Relaxed structures from a DFT study of the reaction Ru(chd)(CO)3 → Ru(chd)(CO)2* + CO (neutral ligand's displacement; chd = 1,3-cyclohexadiene) on α-cristobalite SiO2(101) with 4.9 single silanols per nm²

They can include metastable forms and reference structures, such as a clean host or a free molecule. Learned potentials proposed many of the starting structures, and made any amorphous part.

A slab (C9H24O67RuSi32), relaxed in r2SCAN+rVV10 with the first 40 atoms held:
133
Lattice="12.8567 0 0 -2.0524 12.6918 0 0 0 27.5" pbc="T T F"
H 7.08 2.814 6
H 3.353 5.987 6
H -0.375 9.16 6
H 8.755 12.333 6
H 1.73 0.184 6.474
H 10.859 3.357 6.474
H 7.132 6.53 6.474
H 3.405 9.703 6.474
O 5.86 1.102 7.332
O 2.133 4.275 7.332
O 11.262 7.448 7.332
O 7.535 10.621 7.332
Si 6.589 2.542 7.355
Si 2.862 5.715 7.355
Si -0.866 8.888 7.355
Si 8.264 12.061 7.355
Si 2.254 0.295 7.843
O 9.267 0.518 7.773
Si 11.383 3.467 7.843
O 5.539 3.691 7.773
Si 7.656 6.64 7.843
O 1.812 6.864 7.773
Si 3.929 9.813 7.843
O 10.941 10.037 7.773
O 0 2.816 7.898
O 9.129 5.989 7.898
O 5.402 9.162 7.898
O 1.675 12.335 7.898
Si 5.232 0.017 8.345
O 2.383 1.84 8.29
Si 1.505 3.19 8.345
O 11.512 5.013 8.29
Si 10.634 6.363 8.345
O 7.785 8.186 8.29
Si 6.907 9.536 8.345
O 4.058 11.358 8.29
O 7.806 2.577 8.414
O 4.078 5.75 8.414
O 0.351 8.923 8.414
O 9.481 12.096 8.414
Si 9.105 1.72 8.854
O 10.407 2.674 8.865
Si 5.374 4.893 8.853
O 6.681 5.843 8.865
Si 1.652 8.066 8.851
O 2.954 9.022 8.863
Si 10.78 11.238 8.852
O -0.774 12.193 8.863
O 5.262 0.654 9.825
O 1.513 3.838 9.821
O 10.656 6.972 9.839
O 6.949 10.172 9.824
O 5.141 4.334 10.35
O 8.915 1.152 10.357
O 1.468 7.503 10.352
O 10.584 10.667 10.351
O 0.056 2.169 11.22
O 5.511 8.473 11.217
O 1.733 11.683 11.222
Si 4.584 0.4 11.261
Si 0.844 3.589 11.264
O 9.174 5.343 11.285
Si 10.004 6.736 11.294
Si 6.275 9.901 11.257
O 3.573 1.608 11.6
O -0.171 4.79 11.623
O 8.999 7.963 11.614
O 5.237 11.097 11.576
Si 9.371 1.346 11.899
Si 5.635 4.509 11.882
Si 1.941 7.717 11.887
Si 11.058 10.879 11.886
O 7.103 3.868 12.049
O 3.415 7.108 12.127
O -0.328 10.267 12.129
O 10.848 0.748 12.156
O 9.466 2.903 12.315
O 5.773 6.066 12.3
O 2.062 9.283 12.27
O -1.685 12.446 12.26
O 5.741 0.389 12.394
Si 12.399 1.138 12.366
O 2.014 3.59 12.377
Si 8.627 4.282 12.382
O 11.156 6.74 12.425
Si 4.964 7.461 12.37
O 7.423 9.929 12.398
Si 1.216 10.652 12.368
Si 3.325 2.726 12.748
Si 5.008 12.209 12.732
O 8.326 0.524 12.829
O 4.598 3.721 12.842
Si -0.353 5.909 12.791
O 0.886 6.947 12.828
Si 8.755 9.079 12.759
O 10.01 10.097 12.839
O -0.242 1.834 13.822
O 8.798 4.988 13.837
O 5.185 8.199 13.813
O 1.421 11.359 13.826
H 0.671 1.913 14.134
O 4.707 11.442 14.14
O 2.962 1.997 14.157
H 6.078 8.14 14.179
O 8.427 8.358 14.183
H 4.912 10.496 14.155
H 2.309 11.294 14.201
H 3.289 1.101 14.296
H 12.102 4.315 14.322
O -0.467 5.231 14.25
H 8.819 7.49 14.335
H 7.837 11.988 14.303
H 9.162 4.443 14.544
H 10.213 12.365 15.004
C 8.213 11.634 15.254
O 10.251 2.974 15.499
C 9.569 11.805 15.673
H 10.566 9.927 15.775
C 10.269 1.948 16.029
H 6.275 11.056 16.078
C 7.344 11.109 16.243
C 10.248 10.714 16.47
H -1.698 11.111 16.924
Ru 10.248 0.301 16.975
H 9.156 9.069 17.386
C 9.308 10.144 17.541
C 7.961 10.833 17.505
C 8.699 0.839 17.963
C 11.609 0.65 18.271
H 7.291 10.59 18.324
H 9.743 10.253 18.536
O 7.766 1.118 18.566
O 12.459 0.79 19.025

A slab (C9H24O67RuSi32), relaxed in r2SCAN+rVV10 with the first 40 atoms held:
133
Lattice="12.8567 0 0 -2.0524 12.6918 0 0 0 27.5" pbc="T T F"
H 7.08 2.814 6
H 3.353 5.987 6
H -0.375 9.16 6
H 8.755 12.333 6
H 1.73 0.184 6.474
H 10.859 3.357 6.474
H 7.132 6.53 6.474
H 3.405 9.703 6.474
O 5.86 1.102 7.332
O 2.133 4.275 7.332
O 11.262 7.448 7.332
O 7.535 10.621 7.332
Si 6.589 2.542 7.355
Si 2.862 5.715 7.355
Si -0.866 8.888 7.355
Si 8.264 12.061 7.355
Si 2.254 0.295 7.843
O 9.267 0.518 7.773
Si 11.383 3.467 7.843
O 5.539 3.691 7.773
Si 7.656 6.64 7.843
O 1.812 6.864 7.773
Si 3.929 9.813 7.843
O 10.941 10.037 7.773
O 0 2.816 7.898
O 9.129 5.989 7.898
O 5.402 9.162 7.898
O 1.675 12.335 7.898
Si 5.232 0.017 8.345
O 2.383 1.84 8.29
Si 1.505 3.19 8.345
O 11.512 5.013 8.29
Si 10.634 6.363 8.345
O 7.785 8.186 8.29
Si 6.907 9.536 8.345
O 4.058 11.358 8.29
O 7.806 2.577 8.414
O 4.078 5.75 8.414
O 0.351 8.923 8.414
O 9.481 12.096 8.414
Si 5.38 4.893 8.848
Si 9.102 1.72 8.851
O 10.409 2.67 8.865
O 6.681 5.85 8.862
Si 1.65 8.064 8.852
O 2.951 9.02 8.864
Si 10.781 11.239 8.857
O -0.774 12.194 8.864
O 5.229 0.657 9.827
O 1.528 3.799 9.84
O 10.687 7.008 9.818
O 6.926 10.172 9.827
O 8.865 1.166 10.348
O 5.201 4.313 10.341
O 1.456 7.476 10.346
O 10.595 10.689 10.368
O 9.246 5.295 11.192
Si 10 6.728 11.241
O 5.423 8.534 11.228
Si 4.573 0.425 11.281
O 0.077 2.142 11.279
Si 0.881 3.552 11.295
Si 6.246 9.927 11.266
O 1.73 11.699 11.265
O 8.948 7.912 11.549
O 3.567 1.632 11.644
O -0.139 4.767 11.619
O 5.262 11.153 11.617
Si 9.373 1.346 11.874
Si 5.684 4.551 11.868
Si 1.929 7.688 11.881
Si 11.043 10.851 11.918
O 10.838 0.697 12.028
O 7.155 3.935 12.117
O 3.397 7.072 12.134
O 5.812 6.123 12.215
O 2.041 9.257 12.24
O -0.334 10.258 12.168
O 9.522 2.904 12.289
O 5.75 0.433 12.386
Si 12.357 1.103 12.382
O 2.028 3.568 12.43
Si 8.704 4.293 12.353
O 11.145 6.757 12.385
Si 4.94 7.473 12.363
O 7.406 9.889 12.395
Si 1.22 10.639 12.383
O -1.731 12.402 12.377
Si 8.721 9.01 12.719
O 8.341 0.574 12.848
Si 3.392 2.765 12.802
O 4.627 3.805 12.822
Si -0.384 5.899 12.75
O 0.871 6.916 12.835
O 9.996 10.003 12.819
Si 5.015 12.275 12.762
O 12.492 1.852 13.823
O 8.926 5.042 13.791
O 5.159 8.132 13.836
O 1.43 11.272 13.866
H 9.824 4.99 14.149
H 8.61 7.26 14.103
O 8.425 8.21 14.111
O -0.738 5.191 14.175
H 6.061 8.097 14.179
H 2.344 11.414 14.154
O 4.647 11.578 14.184
O 3.327 2.135 14.283
H -0.352 4.322 14.335
H 0.036 1.363 14.549
H 2.8 1.351 14.463
H 5.138 10.795 14.45
H 11.007 8.217 14.588
H 0.382 9.365 14.957
O 8.323 10.967 15.382
C 11.4 8.367 15.584
O 1.338 0.277 15.652
C -0.211 9.003 15.786
C 9.35 10.703 15.818
C -1.099 11.938 16.011
H 9.631 7.767 16.641
Ru 11.049 10.285 16.597
C 10.656 8.096 16.779
C 0.115 9.287 17.148
H 0.977 9.925 17.314
H 11.532 6.455 17.824
C 11.376 7.528 17.982
H 0.688 7.515 18.189
C -0.136 8.237 18.21
C 10.634 10.695 18.417
H 10.738 7.62 18.863
H -0.108 8.705 19.195
O 10.428 10.888 19.526

A slab (C9H24O67RuSi32), relaxed in r2SCAN+rVV10 with the first 40 atoms held:
133
Lattice="12.8567 0 0 -2.0524 12.6918 0 0 0 27.5" pbc="T T F"
H 7.08 2.814 6
H 3.353 5.987 6
H -0.375 9.16 6
H 8.755 12.333 6
H 1.73 0.184 6.474
H 10.859 3.357 6.474
H 7.132 6.53 6.474
H 3.405 9.703 6.474
O 5.86 1.102 7.332
O 2.133 4.275 7.332
O 11.262 7.448 7.332
O 7.535 10.621 7.332
Si 6.589 2.542 7.355
Si 2.862 5.715 7.355
Si -0.866 8.888 7.355
Si 8.264 12.061 7.355
Si 2.254 0.294 7.843
O 9.266 0.518 7.774
Si 11.383 3.467 7.843
O 5.539 3.691 7.774
Si 7.656 6.64 7.843
O 1.812 6.864 7.774
Si 3.929 9.813 7.843
O 10.942 10.037 7.774
O 0 2.816 7.898
O 9.129 5.989 7.898
O 5.402 9.162 7.898
O 1.675 12.335 7.898
Si 5.232 0.017 8.345
O 2.383 1.84 8.29
Si 1.505 3.19 8.345
O 11.512 5.013 8.29
Si 10.634 6.363 8.345
O 7.785 8.186 8.29
Si 6.907 9.536 8.345
O 4.058 11.358 8.29
O 7.806 2.577 8.414
O 4.078 5.75 8.414
O 0.351 8.923 8.414
O 9.48 12.096 8.414
Si 10.776 11.24 8.846
Si 9.107 1.718 8.85
O 10.407 2.677 8.863
Si 5.378 4.891 8.855
O 6.679 5.848 8.864
Si 1.651 8.066 8.854
O 2.953 9.021 8.865
O -0.773 12.188 8.865
O 5.267 0.634 9.836
O 1.539 3.834 9.823
O 10.642 7 9.829
O 6.931 10.176 9.823
O 8.931 1.126 10.34
O 10.534 10.671 10.335
O 5.186 4.32 10.356
O 1.463 7.509 10.363
O 0.095 2.16 11.23
O 5.468 8.512 11.232
Si 4.62 0.4 11.293
Si 0.878 3.577 11.266
O 9.182 5.361 11.267
Si 9.985 6.765 11.282
Si 6.255 9.93 11.26
O 1.753 11.69 11.278
O 3.609 1.618 11.612
O -0.14 4.782 11.607
O 8.996 7.989 11.64
O 5.241 11.137 11.598
Si 9.414 1.353 11.87
Si 5.667 4.524 11.892
Si 1.925 7.708 11.901
Si 11.053 10.87 11.852
O -0.346 10.197 12.006
O 10.888 0.742 12.119
O 7.135 3.907 12.129
O 9.532 2.924 12.214
O 3.402 7.117 12.159
O -1.636 12.43 12.24
O 5.775 6.092 12.266
O 2.016 9.267 12.328
O 5.771 0.404 12.427
Si 12.435 1.115 12.363
O 2.036 3.592 12.394
Si 8.681 4.286 12.381
O 11.16 6.756 12.394
Si 4.958 7.476 12.376
O 7.408 9.941 12.393
Si 1.165 10.643 12.359
O 8.361 0.585 12.819
Si 3.359 2.734 12.759
O 4.617 3.747 12.848
Si -0.379 5.898 12.757
Si 8.748 9.125 12.771
O 10.012 10.131 12.84
Si 5.06 12.249 12.77
O 0.887 6.907 12.853
O -0.198 1.797 13.828
O 5.189 8.17 13.837
O 1.287 11.396 13.795
O 8.884 4.903 13.869
H 0.695 1.728 14.192
O 3.014 2.008 14.175
H 9.791 4.941 14.197
O -0.69 5.17 14.181
H 6.088 8.113 14.19
O 8.398 8.472 14.217
H 5.02 10.567 14.226
O 4.885 11.521 14.206
H 3.386 1.131 14.322
H -0.39 4.259 14.28
H 9.08 7.951 14.649
H 1.06 10.881 14.587
H 2.473 8.612 14.676
O 11.377 8.297 15.021
C -0.654 8.785 15.654
C 2.469 8.694 15.755
H 3.103 10.786 15.828
H 1.566 6.789 16.135
C 2.82 9.909 16.398
C 1.996 7.66 16.621
O -0.318 12.356 16.741
Ru 0.7 9.467 16.811
C 0.052 11.27 16.758
H 3.608 6.798 17.718
C 2.65 9.912 17.816
C 2.714 7.397 17.926
H 2.752 10.873 18.311
C -0.103 8.911 18.456
H 2.08 6.786 18.571
C 3.094 8.712 18.624
H 4.179 8.771 18.769
O -0.52 8.557 19.461
H 2.651 8.763 19.62

A slab (C8H24O66RuSi32), relaxed in r2SCAN+rVV10 with the first 40 atoms held:
131
Lattice="12.8567 0 0 -2.0524 12.6918 0 0 0 27.5" pbc="T T F"
H 7.08 2.814 6
H 3.353 5.987 6
H -0.375 9.16 6
H 8.755 12.333 6
H 1.73 0.184 6.474
H 10.859 3.357 6.474
H 7.132 6.53 6.474
H 3.405 9.703 6.474
O 5.86 1.102 7.332
O 2.133 4.275 7.332
O 11.262 7.448 7.332
O 7.535 10.621 7.332
Si 6.589 2.542 7.355
Si 2.862 5.715 7.355
Si -0.866 8.888 7.355
Si 8.264 12.061 7.355
Si 2.254 0.295 7.843
O 9.267 0.518 7.773
Si 11.383 3.467 7.843
O 5.539 3.691 7.773
Si 7.656 6.64 7.843
O 1.812 6.864 7.773
Si 3.929 9.813 7.843
O 10.941 10.037 7.773
O 0 2.816 7.898
O 9.129 5.989 7.898
O 5.402 9.162 7.898
O 1.675 12.335 7.898
Si 5.232 0.017 8.345
O 2.383 1.84 8.29
Si 1.505 3.19 8.345
O 11.512 5.013 8.29
Si 10.634 6.363 8.345
O 7.785 8.186 8.29
Si 6.907 9.536 8.345
O 4.058 11.358 8.29
O 7.806 2.577 8.414
O 4.078 5.75 8.414
O 0.351 8.923 8.414
O 9.481 12.096 8.414
Si 5.381 4.894 8.849
Si 1.65 8.063 8.848
Si 9.1 1.718 8.852
O 10.408 2.668 8.865
O 6.68 5.852 8.862
O 2.95 9.022 8.865
Si 10.781 11.24 8.857
O -0.771 12.192 8.865
O 5.219 0.661 9.825
O 1.543 3.808 9.834
O 10.665 7.003 9.825
O 6.938 10.181 9.822
O 8.858 1.146 10.343
O 5.211 4.319 10.345
O 1.457 7.456 10.333
O 10.599 10.697 10.371
O 0.088 2.134 11.241
O 9.266 5.294 11.238
O 5.475 8.514 11.218
Si 4.594 0.442 11.294
Si 0.883 3.547 11.279
Si 10.018 6.727 11.272
Si 6.269 9.923 11.262
O 1.78 11.698 11.309
O -0.15 4.75 11.597
O 8.982 7.916 11.621
O 5.253 11.126 11.61
O 3.579 1.634 11.669
Si 9.385 1.313 11.864
Si 5.705 4.541 11.872
Si 1.952 7.651 11.86
Si 11.063 10.876 11.914
O 10.856 0.669 11.992
O 7.172 3.918 12.114
O 3.431 7.059 12.092
O -0.313 10.271 12.143
O 5.838 6.11 12.237
O 2.049 9.222 12.22
O 9.531 2.869 12.274
O 5.795 0.465 12.371
Si 12.365 1.112 12.357
O 2.022 3.571 12.424
Si 8.722 4.264 12.375
O 11.188 6.762 12.391
Si 4.969 7.464 12.351
O 7.434 9.919 12.386
Si 1.242 10.605 12.37
O -1.697 12.425 12.368
Si -0.362 5.87 12.747
Si 3.387 2.78 12.814
O 4.642 3.795 12.82
O 0.918 6.86 12.82
Si 8.748 9.052 12.752
O 10.026 10.044 12.839
Si 5.022 12.254 12.752
O 8.375 0.519 12.851
O 12.479 1.902 13.772
O 8.944 4.955 13.834
O 5.154 8.154 13.816
O 1.484 11.19 13.884
H -0.6 8.598 14.135
H 2.401 11.39 14.133
H 9.842 4.901 14.19
O -0.704 5.149 14.164
H 6.035 8.083 14.205
O 8.41 8.357 14.184
O 4.603 11.539 14.154
O 3.311 2.17 14.301
H -0.365 4.254 14.288
H 8.789 7.49 14.362
H 4.967 10.67 14.352
H -0.1 1.418 14.563
H 2.498 1.797 14.651
H 1.596 8.14 15.227
C -0.454 8.764 15.197
H 10.47 9.733 15.515
C 0.789 8.518 15.848
O 1.071 0.747 15.852
C -1.436 9.448 15.946
Ru 0.322 10.72 15.872
C -0.488 12.376 15.868
C 1.76 11.144 17.026
H 0.59 6.965 17.306
C 0.787 8.043 17.288
C -0.988 9.826 17.273
H 1.781 8.181 17.715
H -1.647 10.486 17.83
O 2.522 11.319 17.87
C -0.268 8.795 18.118
H -1.002 8.099 18.541
H 0.2 9.3 18.966

A slab (C8H24O66RuSi32), relaxed in r2SCAN+rVV10 with the first 40 atoms held:
131
Lattice="12.8567 0 0 -2.0524 12.6918 0 0 0 27.5" pbc="T T F"
H 7.08 2.814 6
H 3.353 5.987 6
H -0.375 9.16 6
H 8.755 12.333 6
H 1.73 0.184 6.474
H 10.859 3.357 6.474
H 7.132 6.53 6.474
H 3.405 9.703 6.474
O 5.86 1.102 7.332
O 2.133 4.275 7.332
O 11.262 7.448 7.332
O 7.535 10.621 7.332
Si 6.589 2.542 7.355
Si 2.862 5.715 7.355
Si -0.866 8.888 7.355
Si 8.264 12.061 7.355
Si 2.254 0.295 7.843
O 9.267 0.518 7.773
Si 11.383 3.467 7.843
O 5.539 3.691 7.773
Si 7.656 6.64 7.843
O 1.812 6.864 7.773
Si 3.929 9.813 7.843
O 10.941 10.037 7.773
O 0 2.816 7.898
O 9.129 5.989 7.898
O 5.402 9.162 7.898
O 1.675 12.335 7.898
Si 5.232 0.017 8.345
O 2.383 1.84 8.29
Si 1.505 3.19 8.345
O 11.512 5.013 8.29
Si 10.634 6.363 8.345
O 7.785 8.186 8.29
Si 6.907 9.536 8.345
O 4.058 11.358 8.29
O 7.806 2.577 8.414
O 4.078 5.75 8.414
O 0.351 8.923 8.414
O 9.481 12.096 8.414
Si 1.65 8.063 8.849
Si 9.1 1.718 8.851
O 10.407 2.669 8.865
Si 5.38 4.893 8.85
O 6.68 5.851 8.862
O 2.951 9.022 8.865
Si 10.781 11.241 8.859
O -0.771 12.191 8.864
O 5.237 0.663 9.823
O 1.541 3.815 9.829
O 10.661 7.001 9.826
O 6.931 10.176 9.825
O 8.855 1.145 10.341
O 5.205 4.317 10.347
O 1.455 7.462 10.336
O 10.602 10.706 10.377
O 0.085 2.142 11.234
O 9.246 5.307 11.243
O 5.475 8.508 11.231
Si 4.589 0.432 11.277
Si 0.874 3.556 11.272
Si 10.01 6.734 11.274
Si 6.265 9.92 11.267
O 1.776 11.688 11.267
O 3.572 1.624 11.643
O -0.158 4.76 11.584
O 8.982 7.931 11.62
O 5.245 11.123 11.613
Si 9.382 1.32 11.862
Si 5.692 4.53 11.878
Si 1.941 7.654 11.867
Si 11.057 10.897 11.923
O 10.852 0.681 11.995
O 7.161 3.914 12.122
O 3.421 7.066 12.103
O 2.036 9.226 12.231
O -0.317 10.297 12.159
O 9.522 2.877 12.266
O 5.816 6.098 12.251
O 5.769 0.453 12.382
Si 12.36 1.134 12.367
O 2.026 3.593 12.404
Si 8.711 4.269 12.377
O 11.178 6.763 12.395
Si 4.961 7.46 12.363
O 7.429 9.926 12.392
Si 1.242 10.618 12.358
O -1.706 12.445 12.374
Si -0.373 5.867 12.746
Si 5.015 12.256 12.747
O 8.361 0.529 12.843
Si 3.361 2.765 12.788
O 4.636 3.762 12.823
O 0.906 6.861 12.823
Si 8.749 9.064 12.755
O 10.022 10.059 12.843
O 12.452 1.941 13.769
O 8.935 4.951 13.84
O 5.151 8.145 13.83
O 1.535 11.245 13.85
H 2.473 11.3 14.102
O 3.076 2.124 14.241
H 9.833 4.892 14.195
O -0.712 5.131 14.154
H 6.036 8.078 14.211
O 8.412 8.364 14.186
H -0.405 8.6 14.189
O 4.592 11.552 14.157
H -0.387 4.227 14.263
H 8.797 7.499 14.363
H 5.012 10.721 14.403
H -0.056 1.492 14.556
H 3.693 1.502 14.633
C -0.27 8.82 15.243
H 1.822 8.353 15.29
H 10.588 9.656 15.533
Ru 0.363 10.848 15.846
C 0.989 8.693 15.901
C -0.68 12.385 15.859
O 0.643 0.594 15.964
C -1.298 9.455 15.97
C 1.741 11.46 16.982
C -0.878 9.91 17.282
H 0.9 7.173 17.409
C 1.02 8.262 17.355
H 2.002 8.485 17.775
H -1.585 10.536 17.818
O 2.474 11.743 17.824
C -0.085 8.965 18.161
H -0.767 8.233 18.611
H 0.346 9.532 18.988

A slab (C8H24O66RuSi32), relaxed in r2SCAN+rVV10 with the first 40 atoms held:
131
Lattice="12.8567 0 0 -2.0524 12.6918 0 0 0 27.5" pbc="T T F"
H 7.08 2.814 6
H 3.353 5.987 6
H -0.375 9.16 6
H 8.755 12.333 6
H 1.73 0.184 6.474
H 10.859 3.357 6.474
H 7.132 6.53 6.474
H 3.405 9.703 6.474
O 5.86 1.102 7.332
O 2.133 4.275 7.332
O 11.262 7.448 7.332
O 7.535 10.621 7.332
Si 6.589 2.542 7.355
Si 2.862 5.715 7.355
Si -0.866 8.888 7.355
Si 8.264 12.061 7.355
Si 2.254 0.295 7.843
O 9.267 0.518 7.773
Si 11.383 3.467 7.843
O 5.539 3.691 7.773
Si 7.656 6.64 7.843
O 1.812 6.864 7.773
Si 3.929 9.813 7.843
O 10.941 10.037 7.773
O 0 2.816 7.898
O 9.129 5.989 7.898
O 5.402 9.162 7.898
O 1.675 12.335 7.898
Si 5.232 0.017 8.345
O 2.383 1.84 8.29
Si 1.505 3.19 8.345
O 11.512 5.013 8.29
Si 10.634 6.363 8.345
O 7.785 8.186 8.29
Si 6.907 9.536 8.345
O 4.058 11.358 8.29
O 7.806 2.577 8.414
O 4.078 5.75 8.414
O 0.351 8.923 8.414
O 9.481 12.096 8.414
Si 1.649 8.063 8.848
Si 10.782 11.238 8.85
Si 9.106 1.718 8.856
O 10.407 2.675 8.864
Si 5.378 4.893 8.854
O 6.68 5.848 8.863
O 2.95 9.021 8.864
O -0.775 12.196 8.864
O 5.221 0.679 9.817
O 1.517 3.832 9.822
O 10.654 7.006 9.824
O 6.93 10.178 9.824
O 1.446 7.463 10.333
O 10.613 10.652 10.347
O 8.922 1.143 10.357
O 5.195 4.327 10.357
O 9.217 5.339 11.25
O 5.469 8.519 11.232
O 1.739 11.71 11.241
Si 4.566 0.447 11.27
O 0.066 2.174 11.254
Si 0.849 3.592 11.266
Si 9.989 6.762 11.268
Si 6.259 9.931 11.267
O -0.173 4.798 11.6
O 8.969 7.967 11.605
O 5.243 11.141 11.602
O 3.555 1.642 11.656
Si 9.395 1.348 11.896
Si 5.677 4.543 11.891
Si 1.941 7.677 11.859
Si 11.071 10.873 11.883
O 10.868 0.742 12.148
O 7.145 3.928 12.137
O 3.413 7.068 12.085
O 2.061 9.252 12.193
O -0.316 10.264 12.173
O -1.664 12.438 12.249
O 9.51 2.913 12.271
O 5.8 6.109 12.269
Si 1.241 10.628 12.341
O 5.753 0.459 12.366
Si 12.415 1.124 12.387
O 2.011 3.627 12.386
Si 8.692 4.299 12.386
O 11.154 6.797 12.393
Si 4.947 7.475 12.365
O 7.417 9.947 12.397
Si -0.387 5.924 12.746
Si 5.006 12.272 12.738
O 8.343 0.556 12.841
Si 3.337 2.792 12.787
O 4.624 3.768 12.844
O 0.896 6.906 12.823
Si 8.742 9.089 12.754
O 10.01 10.095 12.822
O 8.918 4.979 13.848
O 5.107 8.176 13.823
O 1.556 11.29 13.809
O -0.205 1.779 13.858
H 2.503 11.449 13.977
O 4.573 11.575 14.145
H 0.699 1.738 14.201
O 2.951 2.167 14.228
H 9.817 4.922 14.201
O -0.742 5.229 14.174
O 8.428 8.39 14.185
H 5.953 8.071 14.275
H -0.278 4.421 14.415
H 8.838 7.541 14.375
H 4.944 10.722 14.398
H -0.207 8.49 14.557
H 3.585 1.81 14.861
H -1.625 10.503 14.933
C -0.216 8.921 15.554
C -1.037 10.076 15.737
Ru 1.066 10.687 16.034
C 2.698 9.776 16.288
H 0.784 7.286 16.506
C 1.68 12.393 16.475
O 4.11 0.794 16.593
O 3.649 9.201 16.599
H -0.951 7.284 16.735
C -0.07 7.937 16.701
C -0.898 10.757 16.961
H -1.422 11.683 17.163
C 0.1 10.178 17.84
C 0.102 8.675 18.041
H 1.042 8.387 18.518
H -0.696 8.402 18.743
H 0.353 10.755 18.725

A slab (C8H24O66RuSi32), relaxed in r2SCAN+rVV10 with the first 40 atoms held:
131
Lattice="12.8567 0 0 -2.0524 12.6918 0 0 0 27.5" pbc="T T F"
H 7.08 2.814 6
H 3.353 5.987 6
H -0.375 9.16 6
H 8.755 12.333 6
H 1.73 0.184 6.474
H 10.859 3.357 6.474
H 7.132 6.53 6.474
H 3.405 9.703 6.474
O 5.86 1.102 7.332
O 2.133 4.275 7.332
O 11.262 7.448 7.332
O 7.535 10.621 7.332
Si 6.589 2.542 7.355
Si 2.862 5.715 7.355
Si -0.866 8.888 7.355
Si 8.264 12.061 7.355
Si 2.254 0.294 7.843
O 9.266 0.518 7.774
Si 11.383 3.467 7.843
O 5.539 3.691 7.774
Si 7.656 6.64 7.843
O 1.812 6.864 7.774
Si 3.929 9.813 7.843
O 10.942 10.037 7.774
O 0 2.816 7.898
O 9.129 5.989 7.898
O 5.402 9.162 7.898
O 1.675 12.335 7.898
Si 5.232 0.017 8.345
O 2.383 1.84 8.29
Si 1.505 3.19 8.345
O 11.512 5.013 8.29
Si 10.634 6.363 8.345
O 7.785 8.186 8.29
Si 6.907 9.536 8.345
O 4.058 11.358 8.29
O 7.806 2.577 8.414
O 4.078 5.75 8.414
O 0.351 8.923 8.414
O 9.48 12.096 8.414
Si 9.103 1.717 8.85
Si 10.779 11.24 8.848
O 10.408 2.671 8.865
Si 5.379 4.893 8.852
O 6.68 5.85 8.863
Si 1.651 8.063 8.853
O 2.95 9.022 8.864
O -0.773 12.193 8.865
O 5.246 0.664 9.825
O 1.535 3.813 9.832
O 10.639 7.004 9.827
O 6.94 10.177 9.823
O 8.889 1.121 10.335
O 5.2 4.318 10.349
O 10.579 10.677 10.347
O 1.467 7.479 10.35
O 5.465 8.515 11.222
Si 4.595 0.443 11.28
O 0.057 2.201 11.291
Si 0.883 3.595 11.287
O 9.239 5.34 11.289
Si 10.003 6.767 11.291
Si 6.264 9.923 11.259
O 1.757 11.714 11.265
O 3.589 1.649 11.638
O -0.112 4.823 11.607
O 8.993 7.977 11.648
O 5.248 11.135 11.588
Si 9.399 1.32 11.858
Si 5.706 4.533 11.875
Si 1.955 7.691 11.881
Si 11.068 10.887 11.874
O 10.867 0.672 12.046
O 7.169 3.9 12.102
O 3.426 7.082 12.127
O -0.319 10.247 12.078
O 9.545 2.883 12.221
O 5.827 6.103 12.239
O 2.075 9.268 12.225
Si 1.219 10.623 12.329
O -1.647 12.447 12.273
O 5.763 0.427 12.399
Si 12.388 1.113 12.365
O 2.04 3.598 12.413
Si 8.714 4.262 12.388
O 11.187 6.794 12.389
Si 4.974 7.465 12.36
O 7.407 9.925 12.4
Si 5.031 12.251 12.742
O 8.36 0.547 12.831
Si 3.39 2.782 12.792
O 4.654 3.781 12.837
Si -0.358 5.933 12.764
Si 8.757 9.117 12.779
O 10.016 10.132 12.833
O 0.912 6.935 12.856
O -0.267 1.815 13.822
O 5.187 8.153 13.826
O 1.4 11.275 13.832
O 8.894 4.857 13.883
H 2.286 11.595 14.055
H 9.796 4.971 14.207
O -0.686 5.197 14.177
H 6.062 8.043 14.22
O 8.445 8.485 14.238
O 4.685 11.515 14.155
O 3.259 2.124 14.265
H -0.31 4.32 14.312
H 5.021 10.618 14.271
H 2.418 1.711 14.481
H 12.573 1.236 14.597
H 9.198 8.134 14.727
O 11.281 8.245 15.06
H 2.649 8.618 15.236
C -0.818 9.118 15.159
Ru 0.378 10.428 15.744
C -0.867 11.806 15.842
O -1.666 12.651 15.906
C 2.05 8.955 16.077
H 3.208 10.821 16.249
H 0.996 7.115 16.356
C 2.394 10.216 16.64
C 1.495 7.865 16.973
H 2.327 7.352 17.47
C 1.492 10.763 17.578
C 0.322 9.933 17.801
H -0.445 7.944 17.956
C 0.523 8.445 18.016
H 1.639 11.744 18.011
H -0.469 10.373 18.402
H 0.896 8.277 19.033
